Relaxed structures: P21/c NdPO4(010) on Fm-3m CaF2(111)

2 cells of NdPO4(010) on 7 of CaF2(111), with [100] along [1-21]; the film is strained by +4.0% and +2.7% in the plane and −2.3% along its normal. The learned potential PET-MAD placed the film on the substrate, for up to three pairs of terminations. DFT then relaxed up to 6 Å on each side of the interface, with the rest of the substrate held and the rest of the film rigid, and the same atoms of each slab alone.

The interface (42 Ca, 84 F, 24 Nd, 96 O and 24 P atoms), relaxed in r2SCAN+rVV10:
270
Lattice="0 6.6465 0 -13.4308 -3.3233 0 0 0 53.76" pbc="T T F"
F -13.427 -3.321 7.368
F -11.508 0.002 7.368
F -7.67 0.002 7.368
F -3.833 0.002 7.368
F -9.589 3.325 7.368
F -5.752 3.325 7.368
F -1.914 3.325 7.368
Ca -11.51 -2.217 8.177
Ca -13.429 1.106 8.177
Ca -9.591 1.106 8.177
Ca -5.754 1.106 8.177
Ca -1.917 1.106 8.177
Ca -7.673 4.429 8.177
Ca -3.835 4.429 8.177
F -13.426 -1.108 8.968
F -9.589 -1.108 8.968
F -5.752 -1.108 8.968
F -11.508 2.216 8.968
F -7.67 2.216 8.968
F -3.833 2.216 8.968
F -1.914 5.539 8.968
F -11.512 -2.216 10.51
F -9.593 1.107 10.51
F -5.756 1.107 10.51
F -1.918 1.107 10.51
F -7.674 4.431 10.51
F -3.837 4.431 10.51
F 0 4.43 10.51
Ca -9.597 -1.108 11.294
Ca -5.76 -1.108 11.294
Ca -11.516 2.215 11.294
Ca -7.678 2.215 11.294
Ca -3.841 2.215 11.294
Ca -0.004 2.215 11.294
Ca -1.922 5.538 11.294
F -11.512 -0.002 12.082
F -7.675 -0.002 12.082
F -3.837 -0.002 12.082
F -9.593 3.322 12.082
F -5.756 3.322 12.082
F -1.919 3.322 12.082
F 0 6.645 12.082
F -9.593 -1.108 13.653
F -5.756 -1.108 13.653
F -11.512 2.216 13.653
F -7.675 2.216 13.653
F -3.837 2.216 13.653
F 0 2.215 13.653
F -1.919 5.539 13.653
Ca -11.512 0 14.437
Ca -7.675 0 14.437
Ca -3.837 0 14.437
Ca 0 0 14.437
Ca -9.593 3.323 14.437
Ca -5.756 3.323 14.437
Ca -1.919 3.323 14.437
F -11.512 -2.216 15.22
F -9.593 1.108 15.22
F -5.756 1.108 15.22
F -1.919 1.108 15.22
F -7.675 4.431 15.22
F -3.837 4.431 15.22
F 0 4.431 15.22
F -11.512 0 16.787
F -7.675 0 16.787
F -3.837 0 16.787
F 0 0 16.787
F -9.593 3.323 16.787
F -5.756 3.323 16.787
F -1.919 3.323 16.787
Ca -11.512 -2.216 17.57
Ca -9.593 1.108 17.57
Ca -5.756 1.108 17.57
Ca -1.919 1.108 17.57
Ca -7.675 4.431 17.57
Ca -3.837 4.431 17.57
Ca 0 4.431 17.57
F -9.593 -1.108 18.353
F -5.756 -1.108 18.353
F -11.512 2.216 18.353
F -7.675 2.216 18.353
F -3.837 2.216 18.353
F 0 2.215 18.353
F -1.919 5.539 18.353
F -11.514 -2.253 19.904
F -9.615 1.081 19.896
F -5.714 1.125 19.911
F -1.93 1.149 19.941
F -7.665 4.423 19.902
F -3.8 4.449 19.919
F -0.037 4.413 19.934
Ca -9.609 -1.142 20.654
Ca -5.732 -1.079 20.664
Ca -11.508 2.163 20.679
Ca -7.635 2.211 20.667
Ca -3.826 2.24 20.744
Ca -0.036 2.215 20.725
Ca -1.923 5.569 20.748
F -13.406 -3.315 21.443
F -7.693 0.021 21.387
F -5.724 3.366 21.441
F -11.574 -0.111 21.48
F -3.798 0.028 21.532
F -9.544 3.239 21.46
F -1.955 3.405 21.644
F -9.564 -1.163 22.899
F -5.783 -1.006 22.918
F -11.526 2.04 22.944
F -7.472 2.172 23.053
F -3.91 2.18 23.143
F -0.181 2.15 23.183
F -1.85 5.797 23.198
Ca -7.77 -0.018 23.698
Ca -9.469 3.208 23.741
Ca -11.477 -0.183 23.831
Ca -13.253 3.278 23.752
Ca -5.745 3.54 23.784
Ca -3.843 0.069 23.951
Ca -1.977 3.409 24.027
F -11.325 -2.4 24.282
F -9.623 1.043 24.408
F -3.807 4.563 24.363
F -7.748 4.534 24.523
F -13.349 1.146 24.676
F -5.88 0.359 25.021
F -2.674 1.809 25.594
O -12.376 -0.831 26.109
O -0.231 0.241 26.062
O -5.674 3.718 26.053
O -7.684 2.209 26.603
P -12.719 -2.132 26.847
O -3.595 -0.624 27.047
Nd -12.76 1.378 26.985
P -6.32 2.743 27.05
Nd -6.113 -0.734 27.057
O -11.51 3.572 27.126
O -10.355 1.098 27.213
O -1.687 4.262 27.249
O -8.49 -0.75 27.336
O -5.342 1.617 27.424
Nd -2.723 1.657 27.988
P -2.818 5.039 27.967
P -9.578 0.077 28.075
O -0.019 1.594 28.157
Nd -9.31 3.318 28.161
O -6.656 3.667 28.273
O -3.752 3.923 28.501
O -10.524 -1.001 28.634
O -2.267 5.981 29.069
O -8.948 0.992 29.166
O -5.771 -0.583 29.327
O -12.588 1.093 29.315
O -4.183 1.379 29.943
O -10.99 3.041 29.906
Nd -12.232 -1.266 30.302
O -1.543 2.073 30.324
O -8.277 3.704 30.346
Nd -5.413 3.751 30.347
P -5.364 0.477 30.374
P -12.132 2.117 30.385
O -6.494 1.447 30.713
O -13.262 3.081 30.753
O -9.823 -1.008 31.186
O -3.102 3.987 31.169
P -8.711 -2.016 31.516
O -4.863 -0.428 31.536
Nd -2.189 -0.341 31.535
O -11.578 1.233 31.536
Nd -8.905 1.321 31.535
P -1.996 2.969 31.516
O -7.503 -1.154 31.928
O -0.787 3.831 31.928
O -2.513 1.974 32.575
O -9.229 3.636 32.575
O -12.299 -1.533 32.701
O -5.583 3.452 32.701
O -0.592 -0.067 33.348
O -7.307 1.595 33.348
Nd -5.901 -0.88 33.739
O -3.234 -0.789 33.74
Nd -12.616 0.781 33.739
O -9.95 0.872 33.74
P -12.815 -2.527 33.761
P -6.1 2.458 33.761
O -5 1.49 34.16
O -11.715 3.151 34.16
O -8.361 -1.005 34.509
O -1.645 3.98 34.509
O -13.308 -1.623 34.929
P -9.459 -0.034 34.907
Nd -2.544 1.613 34.932
Nd -9.26 3.274 34.932
O -6.593 3.362 34.929
P -2.743 4.951 34.907
O -10.668 -0.894 35.32
O -3.953 4.091 35.32
O -8.939 0.957 35.968
O -2.223 5.942 35.968
O -5.875 -0.515 36.093
O -12.591 1.147 36.093
O -4.144 1.338 36.741
O -10.86 3 36.741
Nd -12.266 -1.171 37.133
O -1.505 2.066 37.133
O -8.22 3.728 37.133
Nd -5.551 3.814 37.133
P -5.352 0.476 37.153
P -12.068 2.138 37.153
O -6.451 1.448 37.552
O -13.166 3.11 37.552
O -9.81 -1.045 37.904
O -3.095 3.94 37.904
P -8.711 -2.016 38.303
O -4.863 -0.428 38.322
Nd -2.189 -0.341 38.321
O -11.578 1.233 38.322
Nd -8.905 1.321 38.321
P -1.996 2.969 38.303
O -7.503 -1.154 38.715
O -0.787 3.831 38.715
O -2.513 1.974 39.361
O -9.229 3.636 39.361
O -12.299 -1.533 39.487
O -5.583 3.452 39.487
O -0.592 -0.067 40.135
O -7.307 1.595 40.135
P -12.815 -2.527 40.547
Nd -5.901 -0.88 40.525
O -3.234 -0.789 40.526
Nd -12.616 0.781 40.525
O -9.95 0.872 40.526
P -6.1 2.458 40.547
O -4.987 1.463 40.885
O -11.702 3.125 40.885
O -8.334 -0.98 41.34
O -1.619 4.005 41.34
O -13.275 -1.626 41.731
P -9.456 -0.017 41.706
O -6.559 3.359 41.731
P -2.74 4.968 41.706
Nd -2.612 1.68 41.78
Nd -9.327 3.342 41.78
O -10.637 -0.898 42.162
O -3.921 4.087 42.162
O -9.015 0.983 42.8
O -2.3 5.968 42.8
O -5.905 -0.5 42.993
O -12.62 1.162 42.993
O -4.33 1.491 43.505
O -11.045 3.152 43.505
O -1.464 1.927 43.911
O -8.179 3.589 43.911
Nd -12.235 -1.188 44.038
Nd -5.52 3.797 44.038
P -5.277 0.419 44.076
P -11.992 2.081 44.076
O -6.357 1.276 44.788
O -13.072 2.938 44.788
O -9.859 -1.405 45.042
O -4.506 -0.579 44.973
O -11.222 1.083 44.973
O -3.143 3.58 45.042
Nd -8.718 0.913 45.151
P -1.929 2.622 45.248
P -8.644 4.284 45.248
Nd -2.002 5.898 45.151
O -7.476 -1.427 45.622
O -0.76 3.558 45.622
O -2.202 1.445 46.19
O -8.917 3.107 46.19

The strained slab of P21/c NdPO4(010) alone (24 Nd, 96 O and 24 P atoms), relaxed in r2SCAN+rVV10:
144
Lattice="0 6.6465 0 -13.4308 -3.3233 0 0 0 33.6" pbc="T T F"
O -12.601 -0.992 6.813
O -5.885 3.993 6.813
O -0.539 0.134 7.255
O -7.255 1.795 7.255
P -12.843 -2.224 7.689
Nd -6.062 -0.439 7.749
Nd -12.778 1.223 7.749
P -6.127 2.761 7.689
O -4.888 1.809 7.843
O -11.604 3.47 7.843
O -3.568 -0.666 7.923
O -10.284 0.995 7.923
O -8.4 -0.847 8.144
O -1.685 4.138 8.144
P -9.518 -0.007 8.822
P -2.803 4.977 8.822
Nd -2.576 1.586 8.9
Nd -9.292 3.248 8.9
O -13.339 -1.641 9.059
O -6.623 3.343 9.059
O -10.459 -1.097 9.375
O -3.744 3.888 9.375
O -8.928 0.936 9.916
O -2.213 5.921 9.916
O -5.796 -0.583 10.051
O -12.511 1.078 10.051
O -4.199 1.335 10.68
O -10.915 2.997 10.68
Nd -12.154 -1.275 11.09
P -5.369 0.434 11.142
O -1.545 2.019 11.102
P -12.084 2.095 11.142
O -8.261 3.681 11.102
Nd -5.439 3.709 11.09
O -6.491 1.398 11.51
O -13.207 3.06 11.51
O -9.808 -1.039 11.958
O -3.093 3.946 11.958
P -8.7 -2.054 12.284
O -4.851 -0.466 12.304
Nd -2.177 -0.378 12.303
O -11.566 1.196 12.304
Nd -8.893 1.283 12.303
P -1.984 2.931 12.284
O -7.491 -1.192 12.696
O -0.776 3.793 12.696
O -2.502 1.937 13.343
O -9.217 3.598 13.343
O -12.287 -1.571 13.469
O -5.572 3.414 13.469
O -0.58 -0.105 14.116
O -7.296 1.557 14.116
P -12.804 -2.565 14.529
Nd -5.889 -0.918 14.507
Nd -12.605 0.743 14.507
O -9.938 0.835 14.508
P -6.088 2.42 14.529
O -3.223 5.819 14.508
O -4.988 1.452 14.927
O -11.704 3.114 14.927
O -8.349 -1.043 15.277
O -1.634 3.942 15.277
O -13.296 -1.661 15.697
P -9.447 -0.071 15.675
Nd -2.533 1.575 15.7
Nd -9.248 3.236 15.7
O -6.581 3.324 15.697
P -2.732 4.914 15.675
O -10.656 -0.932 16.088
O -3.941 4.053 16.088
O -8.927 0.919 16.736
O -2.212 5.904 16.736
O -5.864 -0.553 16.861
O -12.579 1.109 16.861
O -4.133 1.301 17.509
O -10.848 2.962 17.509
Nd -12.255 -1.208 17.901
P -5.341 0.438 17.921
O -1.493 2.028 17.901
P -12.056 2.1 17.921
O -8.209 3.69 17.901
Nd -5.539 3.776 17.901
O -6.439 1.41 18.32
O -13.154 3.072 18.32
O -9.799 -1.083 18.672
O -3.083 3.902 18.672
P -8.7 -2.054 19.071
O -4.851 -0.466 19.09
Nd -2.177 -0.378 19.089
O -11.566 1.196 19.09
Nd -8.893 1.283 19.089
P -1.984 2.931 19.071
O -7.491 -1.192 19.483
O -0.776 3.793 19.483
O -2.502 1.937 20.129
O -9.217 3.598 20.129
O -12.287 -1.571 20.255
O -5.572 3.414 20.255
O -0.58 -0.105 20.903
O -7.296 1.557 20.903
P -12.804 -2.565 21.315
Nd -5.889 -0.918 21.293
Nd -12.605 0.743 21.293
O -9.938 0.835 21.294
P -6.088 2.42 21.315
O -3.223 5.819 21.294
O -4.976 1.426 21.652
O -11.691 3.087 21.652
O -8.322 -1.018 22.108
O -1.607 3.967 22.108
O -13.263 -1.664 22.499
P -9.444 -0.055 22.474
Nd -2.6 1.643 22.548
Nd -9.316 3.304 22.548
O -6.548 3.321 22.499
P -2.729 4.93 22.474
O -10.625 -0.935 22.93
O -3.91 4.05 22.93
O -9.004 0.945 23.568
O -2.288 5.93 23.568
O -5.893 -0.538 23.761
O -12.609 1.124 23.761
O -4.318 1.453 24.273
O -11.034 3.115 24.273
O -1.452 1.89 24.679
O -8.167 3.551 24.679
Nd -12.224 -1.226 24.806
P -5.265 0.381 24.844
P -11.98 2.043 24.844
Nd -5.508 3.759 24.806
O -6.345 1.238 25.556
O -13.061 2.9 25.556
O -4.495 -0.617 25.741
O -11.21 1.045 25.741
O -9.847 -1.443 25.81
O -3.132 3.542 25.81
Nd -8.706 0.876 25.919
Nd -1.991 5.861 25.919
P -1.917 2.584 26.016
P -8.632 4.246 26.016
O -7.464 -1.464 26.39
O -0.749 3.52 26.39
O -2.19 1.407 26.957
O -8.905 3.069 26.957
